Relaxed structures: P63/mmc MoS2(0001) on 4H SiC(0001)A

4 cells of MoS2(0001) on 4 of SiC(0001)A, with [2-1-10] along [11-20]; the film is strained by −3.2% and −3.2% in the plane and +2.0% along its normal. The learned potential PET-MAD placed the film on the substrate, for up to three pairs of terminations. DFT then relaxed up to 6 Å on each side of the interface, with the rest of the substrate held and the rest of the film rigid, and the same atoms of each slab alone.

The interface (40 C, 16 Mo, 32 S and 40 Si atoms), relaxed in r2SCAN+rVV10:
128
Lattice="6.1479 0 0 -3.074 5.3243 0 0 0 61.44" pbc="T T F"
Si 3.072 1.773 6.616
C 1.629 0.942 7.543
C 4.512 0.941 7.541
C 3.071 3.441 7.538
C -0.004 3.549 7.677
Si 3.071 5.324 7.887
Si -1.455 2.71 8.236
Si 1.448 2.712 8.234
Si -0.003 5.225 8.236
C 3.073 5.324 9.942
C 3.073 0.009 10.114
C 1.545 2.656 10.113
C 4.6 2.656 10.113
Si -0.001 1.761 10.68
Si 3.073 1.773 10.713
Si -1.55 4.443 10.68
Si 1.548 4.443 10.68
C 0 1.775 12.583
C 3.074 1.775 12.583
C -1.537 4.437 12.583
C 1.537 4.437 12.583
Si 0 0 13.206
Si 3.074 0 13.206
Si -1.537 2.662 13.206
Si 1.537 2.662 13.206
C 0 0 15.091
C 3.074 0 15.091
C -1.537 2.662 15.091
C 1.537 2.662 15.091
Si 1.537 0.887 15.722
Si 4.611 0.887 15.722
Si 0 3.549 15.722
Si 3.074 3.549 15.722
C 1.537 0.887 17.614
C 4.611 0.887 17.614
C 0 3.549 17.614
C 3.074 3.549 17.614
Si 0 0 18.237
Si 3.074 0 18.237
Si -1.537 2.662 18.237
Si 1.537 2.662 18.237
C 0 0 20.123
C 3.074 0 20.123
C -1.537 2.662 20.123
C 1.537 2.662 20.123
Si 0 1.775 20.753
Si 3.074 1.775 20.753
Si -1.537 4.437 20.753
Si 1.537 4.437 20.753
C 0 1.775 22.645
C 3.074 1.775 22.645
C -1.537 4.437 22.645
C 1.537 4.437 22.645
Si 0 0 23.269
Si 3.074 0 23.269
Si -1.537 2.662 23.269
Si 1.537 2.662 23.269
C 0 0 25.154
C 3.074 0 25.154
C -1.537 2.662 25.154
C 1.537 2.662 25.154
Si 1.536 0.888 25.79
Si 4.611 0.884 25.785
Si 0.003 3.551 25.784
Si 3.071 3.551 25.785
C 1.536 0.888 27.666
C 4.611 0.885 27.685
C 3.074 3.55 27.685
C 0.003 3.551 27.685
Si -1.535 2.662 28.264
Si 1.538 2.674 28.332
Si 0.008 5.32 28.328
Si 3.064 5.317 28.333
C 0.045 0.023 30.201
C 3.02 0.032 30.199
C 1.541 2.613 30.2
C -1.53 2.66 30.196
Si 0.028 1.76 30.654
Si 3.056 1.769 30.658
Si -1.54 4.457 30.658
S -0.011 1.778 33.013
S 3.089 1.782 33.004
S -1.538 4.42 33.007
S 1.537 4.435 32.983
Mo 1.55 0.884 34.597
Mo 4.604 0.874 34.603
Mo 3.066 3.549 34.603
Mo 0.008 3.558 34.603
S 0.004 1.77 36.199
S 3.073 1.773 36.213
S -1.538 4.438 36.208
S 1.537 4.435 36.216
S 1.544 0.888 39.311
S 4.618 0.888 39.311
S 0.007 3.55 39.311
S 3.081 3.55 39.311
Mo 0.007 1.775 40.899
Mo 3.081 1.775 40.899
Mo -1.53 4.437 40.899
Mo 1.544 4.437 40.899
S 1.544 0.888 42.486
S 4.618 0.888 42.486
S 0.007 3.55 42.486
S 3.081 3.55 42.486
S 0.007 1.775 45.639
S 3.081 1.775 45.639
S -1.53 4.437 45.639
S 1.544 4.437 45.639
Mo 1.544 0.888 47.226
Mo 4.618 0.888 47.226
Mo 0.007 3.55 47.226
Mo 3.081 3.55 47.226
S 0.007 1.775 48.813
S 3.081 1.775 48.813
S -1.53 4.437 48.813
S 1.544 4.437 48.813
S 1.534 0.888 51.848
S 4.608 0.888 51.848
S -0.003 3.551 51.848
S 3.071 3.551 51.848
Mo -0.003 1.774 53.436
Mo 3.071 1.774 53.436
Mo -1.541 4.436 53.436
Mo 1.534 4.436 53.436
S 1.535 0.888 55.024
S 4.609 0.888 55.024
S -0.002 3.55 55.024
S 3.072 3.55 55.024

The strained slab of P63/mmc MoS2(0001) alone (16 Mo and 32 S atoms), relaxed in r2SCAN+rVV10:
48
Lattice="6.1479 0 0 -3.074 5.3243 0 0 0 35.84" pbc="T T F"
S 0.003 1.778 6.957
S 3.078 1.778 6.957
S -1.533 4.44 6.957
S 1.541 4.44 6.957
Mo 1.54 0.889 8.545
Mo 4.614 0.888 8.545
Mo 0.003 3.551 8.545
Mo 3.077 3.551 8.545
S 0.003 1.778 10.132
S 3.077 1.778 10.132
S -1.534 4.44 10.132
S 1.54 4.44 10.132
S 1.535 0.884 13.17
S 4.609 0.884 13.17
S -0.002 3.546 13.17
S 3.072 3.546 13.17
Mo -0.002 1.771 14.758
Mo 3.072 1.771 14.758
Mo -1.539 4.434 14.758
Mo 1.535 4.434 14.758
S 1.535 0.884 16.345
S 4.609 0.884 16.345
S -0.002 3.546 16.345
S 3.072 3.546 16.345
S -0.002 1.771 19.497
S 3.072 1.771 19.497
S -1.539 4.434 19.497
S 1.535 4.434 19.497
Mo 1.535 0.884 21.085
Mo 4.609 0.884 21.085
Mo -0.002 3.546 21.085
Mo 3.072 3.546 21.085
S -0.002 1.771 22.672
S 3.072 1.771 22.672
S -1.539 4.434 22.672
S 1.535 4.434 22.672
S 1.525 0.885 25.707
S 4.599 0.885 25.707
S -0.012 3.547 25.707
S 3.062 3.547 25.707
Mo -0.012 1.77 27.295
Mo 3.062 1.77 27.295
Mo -1.549 4.433 27.295
Mo 1.525 4.433 27.295
S 1.526 0.884 28.883
S 4.6 0.884 28.883
S -0.011 3.547 28.883
S 3.063 3.547 28.883

The interface (40 C, 16 Mo, 32 S and 40 Si atoms), relaxed in r2SCAN+rVV10:
128
Lattice="6.1479 0 0 -3.074 5.3243 0 0 0 61.44" pbc="T T F"
C 1.532 0.915 6.752
C 0.015 3.538 6.763
C 3.045 3.537 6.757
Si 1.531 2.664 7.183
Si -1.545 2.845 7.258
Si -2.903 5.225 7.267
Si -0.171 5.233 7.26
C 3.09 0.01 9.167
C 6.129 0.01 9.169
C 4.609 2.639 9.168
C 1.536 2.662 9.174
Si 0.011 1.781 9.774
Si 3.061 1.78 9.775
Si -1.537 4.435 9.777
Si 1.536 4.423 9.774
C 0 1.775 11.671
C 3.074 1.775 11.671
C -1.537 4.437 11.671
C 1.537 4.437 11.671
Si 0 0 12.294
Si 3.074 0 12.294
Si -1.537 2.662 12.294
Si 1.537 2.662 12.294
C 0 0 14.179
C 3.074 0 14.179
C -1.537 2.662 14.179
C 1.537 2.662 14.179
Si 1.537 0.887 14.81
Si 4.611 0.887 14.81
Si 0 3.549 14.81
Si 3.074 3.549 14.81
C 1.537 0.887 16.702
C 4.611 0.887 16.702
C 0 3.549 16.702
C 3.074 3.549 16.702
Si 0 0 17.325
Si 3.074 0 17.325
Si -1.537 2.662 17.325
Si 1.537 2.662 17.325
C 0 0 19.211
C 3.074 0 19.211
C -1.537 2.662 19.211
C 1.537 2.662 19.211
Si 0 1.775 19.841
Si 3.074 1.775 19.841
Si -1.537 4.437 19.841
Si 1.537 4.437 19.841
C 0 1.775 21.733
C 3.074 1.775 21.733
C -1.537 4.437 21.733
C 1.537 4.437 21.733
Si 0 0 22.357
Si 3.074 0 22.357
Si -1.537 2.662 22.357
Si 1.537 2.662 22.357
C 0 0 24.242
C 3.074 0 24.242
C -1.537 2.662 24.242
C 1.537 2.662 24.242
Si 1.537 0.887 24.873
Si 4.611 0.887 24.873
Si 0 3.549 24.873
Si 3.074 3.549 24.873
C 1.524 0.879 26.777
C 4.624 0.88 26.777
C -0.001 3.549 26.757
C 3.074 3.564 26.777
Si 3.075 0.007 27.362
Si 1.544 2.658 27.362
Si 4.604 2.658 27.362
Si -3.074 5.323 27.461
C 3.075 0.025 29.213
C 1.56 2.648 29.213
C 4.589 2.647 29.213
C 3.074 5.323 29.634
Si 3.074 1.773 29.897
Si 0 1.928 29.956
Si -1.402 4.358 29.956
Si 1.403 4.358 29.957
C -0.001 3.547 31.18
S 1.541 0.889 32.735
S 4.603 0.888 32.737
S 3.071 3.54 32.734
S -0.001 3.547 32.874
Mo 3.072 0.037 34.362
Mo 1.57 2.64 34.362
Mo 4.574 2.641 34.362
Mo 3.073 5.321 34.39
S -0.002 3.547 35.936
S 1.533 0.884 35.975
S 4.612 0.884 35.974
S 3.072 3.549 35.975
S -0.005 1.772 39.19
S 3.068 1.772 39.19
S -1.542 4.434 39.19
S 1.531 4.434 39.19
Mo 1.531 2.66 40.778
Mo 4.605 2.66 40.778
Mo -0.006 5.322 40.778
Mo 3.068 5.322 40.778
S -0.005 1.772 42.365
S 3.068 1.772 42.365
S -1.542 4.434 42.365
S 1.531 4.434 42.365
S 1.531 2.66 45.517
S 4.605 2.66 45.517
S -0.006 5.322 45.517
S 3.068 5.322 45.517
Mo -0.005 1.772 47.105
Mo 3.068 1.772 47.105
Mo -1.542 4.434 47.105
Mo 1.531 4.434 47.105
S 1.531 2.66 48.692
S 4.605 2.66 48.692
S -0.006 5.322 48.692
S 3.068 5.322 48.692
S -0.016 1.773 51.727
S 3.058 1.773 51.727
S -1.553 4.435 51.727
S 1.521 4.435 51.727
Mo 1.521 2.659 53.315
Mo 4.595 2.659 53.315
Mo -0.016 5.321 53.315
Mo 3.058 5.321 53.315
S -0.015 1.773 54.903
S 3.059 1.773 54.903
S -1.552 4.435 54.903
S 1.522 4.435 54.903

The interface (40 C, 16 Mo, 32 S and 40 Si atoms), relaxed in r2SCAN+rVV10:
128
Lattice="6.1479 0 0 -3.074 5.3243 0 0 0 61.44" pbc="T T F"
C 0.018 0.01 6.756
C 3.049 0.013 6.762
C 1.536 2.64 6.765
Si 1.532 0.888 7.193
Si 4.608 0.702 7.266
Si 0.149 3.639 7.263
Si 2.921 3.638 7.261
C 1.536 0.887 9.18
C 4.61 0.903 9.175
C -0.016 3.542 9.174
C 3.088 3.54 9.174
Si 0.014 0.008 9.758
Si 3.058 0.009 9.76
Si 1.536 2.645 9.759
Si 4.611 2.661 9.768
C 0 0 11.659
C 3.074 0 11.659
C -1.537 2.662 11.659
C 1.537 2.662 11.659
Si 0 1.775 12.289
Si 3.074 1.775 12.289
Si -1.537 4.437 12.289
Si 1.537 4.437 12.289
C 0 1.775 14.181
C 3.074 1.775 14.181
C -1.537 4.437 14.181
C 1.537 4.437 14.181
Si 0 0 14.804
Si 3.074 0 14.804
Si -1.537 2.662 14.804
Si 1.537 2.662 14.804
C 0 0 16.69
C 3.074 0 16.69
C -1.537 2.662 16.69
C 1.537 2.662 16.69
Si 1.537 0.887 17.321
Si 4.611 0.887 17.321
Si 0 3.549 17.321
Si 3.074 3.549 17.321
C 1.537 0.887 19.212
C 4.611 0.887 19.212
C 0 3.549 19.212
C 3.074 3.549 19.212
Si 0 0 19.836
Si 3.074 0 19.836
Si -1.537 2.662 19.836
Si 1.537 2.662 19.836
C 0 0 21.721
C 3.074 0 21.721
C -1.537 2.662 21.721
C 1.537 2.662 21.721
Si 0 1.775 22.352
Si 3.074 1.775 22.352
Si -1.537 4.437 22.352
Si 1.537 4.437 22.352
C 0 1.775 24.244
C 3.074 1.775 24.244
C -1.537 4.437 24.244
C 1.537 4.437 24.244
Si 0 0 24.867
Si 3.074 0 24.867
Si -1.537 2.662 24.867
Si 1.537 2.662 24.867
C -1.537 2.662 26.718
C 0.009 0.005 26.775
C 3.065 0.005 26.775
C 1.537 2.651 26.775
Si 4.611 0.905 27.363
Si -0.015 3.541 27.362
Si 3.089 3.541 27.363
Si 1.537 0.887 27.451
C 4.611 0.92 29.219
C -0.028 3.533 29.219
C 3.103 3.533 29.219
C 1.537 0.887 29.643
Si -1.537 2.662 29.943
Si 1.537 2.818 29.952
Si 0.135 5.246 29.952
Si 2.939 5.247 29.952
C 1.537 4.437 31.181
S -0.006 1.778 32.742
S 3.08 1.779 32.74
S -1.538 4.43 32.741
S 1.537 4.437 32.873
Mo 1.538 0.887 34.399
Mo 4.611 0.926 34.365
Mo -0.033 3.531 34.365
Mo 3.107 3.53 34.365
S 1.537 4.437 35.938
S 0 1.774 35.977
S 3.074 1.775 35.979
S -1.537 4.436 35.979
S 3.071 0.002 39.187
S 6.145 0.002 39.187
S 1.534 2.664 39.187
S 4.608 2.664 39.187
Mo 1.534 0.889 40.775
Mo 4.608 0.889 40.775
Mo -0.003 3.552 40.775
Mo 3.071 3.552 40.775
S 3.071 0.002 42.362
S 6.145 0.002 42.362
S 1.534 2.664 42.362
S 4.608 2.664 42.362
S 1.534 0.889 45.515
S 4.608 0.889 45.515
S -0.003 3.552 45.515
S 3.071 3.552 45.515
Mo 3.071 0.002 47.102
Mo 6.145 0.002 47.102
Mo 1.534 2.664 47.102
Mo 4.608 2.664 47.102
S 1.534 0.889 48.689
S 4.608 0.889 48.689
S -0.003 3.552 48.689
S 3.071 3.552 48.689
S 3.061 0.003 51.724
S 6.135 0.003 51.724
S 1.524 2.665 51.724
S 4.598 2.665 51.724
Mo 1.524 0.888 53.312
Mo 4.598 0.888 53.312
Mo -0.013 3.551 53.312
Mo 3.061 3.551 53.312
S 3.062 0.003 54.9
S 6.136 0.003 54.9
S 1.525 2.665 54.9
S 4.599 2.665 54.9
